Relaxed crystal structures

ZnF3 (R-3c), relaxed in r2SCAN:
{"group": "R-3c", "cell": {"a": 4.984, "c": 13.32}, "sites": [["Zn", "6b", 0, 0, 0], ["F", "18e", 0.374, 0, 0.25]]}

TcF3 (R-3c), relaxed in r2SCAN:
{"group": "R-3c", "cell": {"a": 5.076, "c": 14.012}, "sites": [["Tc", "6b", 0, 0, 0], ["F", "18e", 0.3551, 0, 0.25]]}

LiF3 (R-3c), relaxed in r2SCAN:
{"group": "R-3c", "cell": {"a": 4.212, "c": 16.276}, "sites": [["Li", "6b", 0, 0, 0], ["F", "18e", 0.2958, 0, 0.25]]}

CuF3 (R-3c), relaxed in LDA:
{"group": "R-3c", "cell": {"a": 4.826, "c": 12.824}, "sites": [["Cu", "6b", 0, 0, 0], ["F", "18e", 0.3776, 0, 0.25]]}
